Relaxed structures from a DFT study of Be on Si's site in Si (Fd-3m)

They can include metastable forms, forms that only their symmetry keeps from distorting, and reference structures, such as a clean host or a free molecule. Many lattices were held, and may come from another functional. Learned potentials proposed many of the starting structures, and made any amorphous part.

A supercell with the defect (1 Be and 215 Si atoms, charge -1, net moment 1 μB), relaxed in r2SCAN:
216
Lattice="16.3327 0 0 0 0 16.3327 0 -16.3327 0" pbc="T T T"
Si 14.31 -7.462 0.649
Be 0.713 -4.79 0.649
Si 3.387 -2.068 0.648
Si 0.683 -15.666 0.68
Si 6.124 -15.653 0.678
Si 11.578 -15.661 0.678
Si 3.398 -12.93 0.682
Si 8.848 -12.93 0.678
Si 14.294 -12.931 0.68
Si 0.676 -10.194 0.682
Si 6.117 -10.201 0.682
Si 11.57 -10.206 0.677
Si 8.846 -7.483 0.681
Si 3.367 -7.447 0.71
Si 6.114 -4.762 0.684
Si 11.578 -4.766 0.679
Si 14.326 -2.082 0.687
Si 8.846 -2.044 0.681
Si 4.762 -14.292 2.041
Si 10.213 -14.294 2.041
Si 15.659 -14.295 2.036
Si 2.039 -11.561 2.038
Si 7.484 -11.566 2.041
Si 12.934 -11.565 2.039
Si 4.75 -8.829 2.036
Si 10.21 -8.845 2.04
Si 15.652 -8.821 2.038
Si 7.482 -6.122 2.04
Si 12.942 -6.129 2.038
Si 1.959 -6.029 1.998
Si 15.714 -3.484 1.982
Si 4.746 -3.402 2.043
Si 10.211 -3.405 2.038
Si 2.05 -0.7 2.034
Si 7.484 -0.681 2.041
Si 12.947 -0.697 2.032
Si 3.4 -15.66 3.397
Si 8.849 -15.655 3.4
Si 14.301 -15.664 3.395
Si 0.682 -12.929 3.399
Si 6.123 -12.93 3.401
Si 11.575 -12.932 3.399
Si 3.4 -10.201 3.401
Si 8.849 -10.208 3.401
Si 14.298 -10.198 3.393
Si 0.709 -7.464 3.382
Si 6.122 -7.485 3.403
Si 11.573 -7.482 3.397
Si 3.394 -4.793 3.39
Si 8.847 -4.764 3.402
Si 14.315 -4.754 3.379
Si 0.678 -2.08 3.369
Si 6.12 -2.047 3.398
Si 11.579 -2.047 3.397
Si 15.665 -0.697 4.749
Si 2.044 -14.292 4.759
Si 7.486 -14.291 4.762
Si 12.937 -14.296 4.758
Si 4.762 -11.565 4.761
Si 10.211 -11.57 4.761
Si 15.653 -11.564 4.758
Si 2.034 -8.839 4.759
Si 7.486 -8.846 4.762
Si 12.933 -8.845 4.759
Si 4.765 -6.118 4.765
Si 10.21 -6.125 4.762
Si 15.656 -6.129 4.752
Si 2.051 -3.408 4.754
Si 7.484 -3.402 4.763
Si 12.939 -3.411 4.756
Si 4.763 -0.682 4.763
Si 10.213 -0.683 4.76
Si 0.686 -15.66 6.118
Si 6.125 -15.653 6.124
Si 11.574 -15.655 6.121
Si 3.402 -12.929 6.123
Si 8.849 -12.931 6.122
Si 14.296 -12.931 6.119
Si 0.683 -10.206 6.122
Si 6.123 -10.206 6.124
Si 11.572 -10.207 6.121
Si 3.402 -7.486 6.121
Si 8.847 -7.485 6.124
Si 14.295 -7.482 6.119
Si 0.683 -4.765 6.115
Si 6.127 -4.766 6.128
Si 11.573 -4.764 6.121
Si 3.402 -2.046 6.123
Si 8.849 -2.044 6.122
Si 14.298 -2.047 6.117
Si 4.763 -14.29 7.485
Si 10.21 -14.292 7.484
Si 15.654 -14.294 7.482
Si 2.039 -11.567 7.486
Si 7.485 -11.568 7.485
Si 12.932 -11.57 7.483
Si 4.761 -8.844 7.486
Si 10.209 -8.847 7.484
Si 15.652 -8.845 7.483
Si 2.041 -6.123 7.484
Si 7.487 -6.124 7.489
Si 12.932 -6.126 7.484
Si 4.764 -3.403 7.487
Si 10.211 -3.404 7.484
Si 15.657 -3.406 7.484
Si 2.044 -0.683 7.487
Si 7.487 -0.681 7.485
Si 12.935 -0.684 7.482
Si 3.402 -15.652 8.849
Si 8.848 -15.654 8.847
Si 14.295 -15.656 8.846
Si 0.683 -12.931 8.847
Si 6.124 -12.929 8.848
Si 11.572 -12.932 8.846
Si 3.4 -10.206 8.849
Si 8.846 -10.207 8.847
Si 14.292 -10.208 8.845
Si 0.679 -7.484 8.846
Si 6.121 -7.484 8.849
Si 11.569 -7.485 8.847
Si 3.4 -4.763 8.849
Si 8.847 -4.763 8.847
Si 14.293 -4.765 8.847
Si 0.681 -2.044 8.849
Si 6.124 -2.042 8.849
Si 11.573 -2.044 8.845
Si 2.039 -14.29 10.211
Si 7.484 -14.291 10.209
Si 12.932 -14.293 10.208
Si 4.76 -11.567 10.211
Si 10.207 -11.569 10.208
Si 15.65 -11.568 10.209
Si 2.038 -8.842 10.213
Si 7.482 -8.845 10.21
Si 12.93 -8.846 10.207
Si 4.759 -6.123 10.214
Si 10.205 -6.124 10.207
Si 15.653 -6.124 10.212
Si 2.04 -3.404 10.214
Si 7.485 -3.404 10.208
Si 12.932 -3.404 10.21
Si 4.762 -0.682 10.211
Si 10.21 -0.682 10.208
Si 15.653 -0.683 10.212
Si 0.684 -15.655 11.572
Si 6.122 -15.652 11.572
Si 11.571 -15.655 11.57
Si 3.399 -12.927 11.574
Si 8.845 -12.93 11.57
Si 14.292 -12.932 11.572
Si 0.675 -10.202 11.575
Si 6.119 -10.204 11.573
Si 11.569 -10.208 11.569
Si 3.391 -7.477 11.58
Si 8.843 -7.484 11.571
Si 14.288 -7.485 11.571
Si 0.677 -4.763 11.579
Si 6.121 -4.76 11.572
Si 11.565 -4.765 11.568
Si 3.402 -2.042 11.575
Si 8.845 -2.041 11.57
Si 14.296 -2.049 11.575
Si 4.759 -14.291 12.934
Si 10.208 -14.291 12.931
Si 15.653 -14.295 12.933
Si 2.037 -11.563 12.936
Si 7.481 -11.566 12.933
Si 12.931 -11.567 12.931
Si 4.755 -8.84 12.937
Si 10.206 -8.844 12.931
Si 15.653 -8.831 12.943
Si 7.479 -6.123 12.934
Si 12.928 -6.118 12.929
Si 4.757 -3.409 12.938
Si 10.206 -3.402 12.93
Si 15.652 -3.403 12.95
Si 2.033 -0.688 12.937
Si 7.484 -0.681 12.932
Si 12.932 -0.684 12.932
Si 2.034 -6.116 12.956
Si 3.402 -15.659 14.293
Si 8.845 -15.651 14.292
Si 14.298 -15.662 14.297
Si 0.679 -12.931 14.295
Si 6.119 -12.927 14.294
Si 11.57 -12.93 14.292
Si 3.389 -10.194 14.302
Si 8.843 -10.205 14.292
Si 14.289 -10.203 14.292
Si 6.111 -7.476 14.3
Si 11.571 -7.486 14.29
Si 0.647 -7.448 14.323
Si 8.844 -4.763 14.293
Si 14.303 -4.793 14.301
Si 3.377 -4.729 14.315
Si 0.713 -2.069 14.31
Si 6.12 -2.041 14.292
Si 11.571 -2.046 14.294
Si 12.941 -3.408 15.646
Si 15.661 -0.701 15.648
Si 2.041 -14.296 15.654
Si 7.483 -14.288 15.654
Si 12.935 -14.293 15.651
Si 4.756 -11.561 15.655
Si 10.207 -11.567 15.653
Si 15.653 -11.563 15.653
Si 2.029 -8.814 15.661
Si 7.479 -8.841 15.653
Si 12.932 -8.84 15.658
Si 4.737 -6.114 15.659
Si 10.21 -6.123 15.651
Si 15.697 -6.028 15.734
Si 1.962 -3.472 15.734
Si 7.481 -3.403 15.654
Si 4.76 -0.686 15.661
Si 10.208 -0.682 15.652

A supercell with the defect (1 Be and 63 Si atoms, charge -1, net moment 1 μB), relaxed in HSE06:
64
Lattice="10.8884 0 0 0 0 10.8885 0 -10.8885 0" pbc="T T T"
Si 8.865 -7.464 0.646
Be 0.712 -4.813 0.648
Si 0.678 -10.207 0.683
Si 6.124 -10.211 0.672
Si 3.374 -7.452 0.705
Si 6.121 -4.763 0.684
Si 3.379 -2.069 0.654
Si 8.874 -2.072 0.675
Si 4.757 -8.836 2.04
Si 10.216 -8.82 2.031
Si 7.496 -6.127 2.032
Si 1.972 -6.024 2.008
Si 10.252 -3.463 1.999
Si 4.752 -3.4 2.041
Si 2.05 -0.687 2.032
Si 7.496 -0.686 2.038
Si 3.399 -10.208 3.402
Si 8.862 -10.205 3.387
Si 0.712 -7.465 3.384
Si 6.129 -7.485 3.4
Si 3.401 -4.787 3.401
Si 8.863 -4.757 3.386
Si 0.687 -2.073 3.377
Si 6.128 -2.047 3.398
Si 2.035 -8.841 4.762
Si 7.491 -8.849 4.758
Si 4.768 -6.123 4.768
Si 10.216 -6.127 4.754
Si 2.052 -3.406 4.765
Si 7.49 -3.407 4.761
Si 4.763 -0.681 4.763
Si 10.212 -0.686 4.754
Si 0.689 -10.213 6.126
Si 6.125 -10.208 6.125
Si 3.396 -7.483 6.13
Si 8.848 -7.484 6.12
Si 0.677 -4.764 6.128
Si 6.121 -4.762 6.128
Si 3.401 -2.041 6.134
Si 8.852 -2.048 6.123
Si 4.758 -8.845 7.491
Si 10.208 -8.838 7.49
Si 2.038 -6.117 7.503
Si 7.482 -6.122 7.482
Si 4.755 -3.41 7.495
Si 10.209 -3.401 7.499
Si 2.031 -0.685 7.5
Si 7.486 -0.682 7.487
Si 6.115 -2.04 8.849
Si 3.392 -10.202 8.857
Si 8.847 -10.21 8.85
Si 0.652 -7.453 8.873
Si 6.118 -7.483 8.851
Si 8.85 -4.787 8.851
Si 3.373 -4.733 8.875
Si 0.709 -2.071 8.871
Si 2.031 -8.82 10.216
Si 7.487 -8.841 10.212
Si 4.746 -6.115 10.209
Si 7.485 -3.405 10.199
Si 4.75 -0.683 10.219
Si 10.219 -0.688 10.2
Si 10.244 -6.024 10.277
Si 1.955 -3.479 10.296

A supercell with the defect (1 Be and 63 Si atoms, charge -1, net moment 1 μB), relaxed in PBEsol:
64
Lattice="10.8884 0 0 0 0 10.8885 0 -10.8885 0" pbc="T T T"
Si 8.875 -7.458 0.636
Si 0.679 -10.209 0.682
Si 6.124 -10.213 0.672
Si 3.377 -7.457 0.707
Be 0.68 -4.806 0.681
Si 6.123 -4.764 0.683
Si 3.37 -2.079 0.653
Si 8.874 -2.072 0.69
Si 4.759 -8.835 2.039
Si 10.218 -8.814 2.03
Si 7.507 -6.119 2.031
Si 1.971 -6.02 1.982
Si 10.281 -3.471 1.971
Si 4.749 -3.4 2.044
Si 2.046 -0.69 2.037
Si 7.494 -0.682 2.039
Si 3.401 -10.207 3.4
Si 8.865 -10.201 3.385
Si 0.722 -7.457 3.374
Si 6.136 -7.479 3.392
Si 3.396 -4.794 3.394
Si 8.874 -4.735 3.374
Si 0.674 -2.072 3.376
Si 6.128 -2.046 3.399
Si 10.217 -6.118 4.743
Si 2.032 -8.839 4.761
Si 7.491 -8.845 4.756
Si 4.769 -6.122 4.766
Si 2.047 -3.403 4.761
Si 7.489 -3.408 4.761
Si 4.76 -0.681 4.767
Si 10.212 -0.682 4.756
Si 0.69 -10.214 6.127
Si 6.128 -10.207 6.122
Si 3.399 -7.484 6.126
Si 8.854 -7.479 6.112
Si 0.678 -4.764 6.126
Si 6.12 -4.76 6.129
Si 3.4 -2.044 6.135
Si 8.852 -2.047 6.122
Si 4.756 -8.846 7.493
Si 10.208 -8.836 7.487
Si 2.038 -6.119 7.504
Si 7.483 -6.12 7.481
Si 4.749 -3.413 7.502
Si 10.207 -3.4 7.502
Si 2.025 -0.69 7.506
Si 7.484 -0.681 7.489
Si 8.85 -10.209 8.849
Si 6.121 -7.484 8.849
Si 3.393 -10.209 8.857
Si 0.651 -7.458 8.869
Si 8.855 -4.792 8.855
Si 3.365 -4.733 8.883
Si 0.71 -2.08 8.882
Si 6.115 -2.043 8.851
Si 2.031 -8.822 10.215
Si 7.487 -8.84 10.216
Si 4.744 -6.117 10.211
Si 7.489 -3.402 10.204
Si 4.746 -0.689 10.226
Si 10.213 -0.69 10.205
Si 10.269 -6.019 10.278
Si 1.931 -3.503 10.32

A supercell with the defect (1 Be and 63 Si atoms, charge -1, net moment 1 μB), relaxed in RPBE:
64
Lattice="10.8884 0 0 0 0 10.8885 0 -10.8885 0" pbc="T T T"
Si 8.873 -7.459 0.638
Si 0.679 -10.208 0.683
Si 6.124 -10.212 0.672
Si 3.376 -7.455 0.707
Be 0.686 -4.804 0.673
Si 6.123 -4.764 0.683
Si 3.372 -2.078 0.653
Si 8.875 -2.073 0.689
Si 4.758 -8.835 2.039
Si 10.216 -8.816 2.031
Si 7.505 -6.122 2.032
Si 1.968 -6.02 1.985
Si 10.279 -3.473 1.972
Si 4.749 -3.4 2.044
Si 2.046 -0.69 2.036
Si 7.494 -0.683 2.039
Si 3.4 -10.208 3.4
Si 8.864 -10.202 3.386
Si 0.719 -7.458 3.375
Si 6.133 -7.481 3.394
Si 3.395 -4.793 3.395
Si 8.873 -4.739 3.375
Si 0.675 -2.073 3.376
Si 6.128 -2.046 3.399
Si 10.216 -6.12 4.745
Si 2.032 -8.839 4.76
Si 7.491 -8.846 4.758
Si 4.768 -6.122 4.766
Si 2.047 -3.404 4.762
Si 7.49 -3.408 4.76
Si 4.76 -0.681 4.766
Si 10.212 -0.684 4.755
Si 0.69 -10.213 6.126
Si 6.127 -10.207 6.123
Si 3.399 -7.484 6.127
Si 8.853 -7.48 6.115
Si 0.678 -4.764 6.127
Si 6.121 -4.761 6.128
Si 3.4 -2.043 6.135
Si 8.853 -2.047 6.122
Si 4.756 -8.846 7.493
Si 10.208 -8.837 7.488
Si 2.038 -6.119 7.504
Si 7.483 -6.121 7.482
Si 4.751 -3.413 7.5
Si 10.207 -3.401 7.502
Si 2.026 -0.689 7.504
Si 7.484 -0.682 7.489
Si 8.85 -10.209 8.849
Si 6.121 -7.483 8.85
Si 3.393 -10.207 8.857
Si 0.651 -7.456 8.871
Si 8.855 -4.791 8.855
Si 3.368 -4.733 8.881
Si 0.709 -2.077 8.88
Si 6.115 -2.042 8.851
Si 2.031 -8.822 10.216
Si 7.487 -8.84 10.215
Si 4.745 -6.117 10.212
Si 7.489 -3.403 10.204
Si 4.746 -0.688 10.225
Si 10.213 -0.69 10.205
Si 10.265 -6.02 10.28
Si 1.936 -3.498 10.315

A supercell with the defect (1 Be and 63 Si atoms, charge -1, net moment 1 μB), relaxed in r2SCAN:
64
Lattice="10.8884 0 0 0 0 10.8885 0 -10.8885 0" pbc="T T T"
Si 8.862 -7.468 0.649
Si 0.679 -10.206 0.682
Si 6.125 -10.209 0.678
Si 3.374 -7.459 0.706
Be 0.689 -4.795 0.655
Si 6.123 -4.762 0.682
Si 3.385 -2.059 0.659
Si 8.874 -2.07 0.693
Si 4.758 -8.838 2.037
Si 10.208 -8.828 2.037
Si 7.497 -6.125 2.036
Si 1.969 -6.039 1.985
Si 10.283 -3.465 1.976
Si 4.751 -3.402 2.043
Si 2.044 -0.686 2.04
Si 7.495 -0.687 2.036
Si 3.4 -10.205 3.4
Si 8.855 -10.209 3.395
Si 0.704 -7.464 3.38
Si 6.124 -7.481 3.399
Si 3.386 -4.788 3.386
Si 8.875 -4.751 3.374
Si 0.67 -2.066 3.378
Si 6.128 -2.047 3.397
Si 2.035 -8.838 4.761
Si 7.488 -8.845 4.76
Si 4.759 -6.117 4.764
Si 10.212 -6.124 4.754
Si 2.044 -3.404 4.758
Si 7.495 -3.408 4.758
Si 4.763 -0.681 4.763
Si 10.216 -0.686 4.758
Si 0.682 -10.208 6.123
Si 6.124 -10.208 6.125
Si 3.394 -7.479 6.129
Si 8.848 -7.483 6.123
Si 0.679 -4.762 6.126
Si 6.125 -4.767 6.124
Si 3.4 -2.044 6.128
Si 8.855 -2.049 6.124
Si 4.757 -8.843 7.49
Si 10.212 -8.841 7.49
Si 2.032 -6.12 7.507
Si 7.485 -6.119 7.49
Si 4.757 -3.407 7.495
Si 10.208 -3.407 7.504
Si 2.035 -0.683 7.493
Si 7.488 -0.683 7.487
Si 8.848 -10.208 8.848
Si 3.394 -10.204 8.854
Si 0.645 -7.461 8.872
Si 6.118 -7.481 8.851
Si 8.862 -4.795 8.864
Si 3.372 -4.739 8.876
Si 0.702 -2.063 8.869
Si 6.123 -2.045 8.852
Si 2.032 -8.825 10.213
Si 7.485 -8.842 10.213
Si 4.745 -6.118 10.215
Si 7.497 -3.408 10.207
Si 4.759 -0.681 10.216
Si 10.211 -0.688 10.208
Si 10.267 -6.042 10.288
Si 1.966 -3.457 10.294
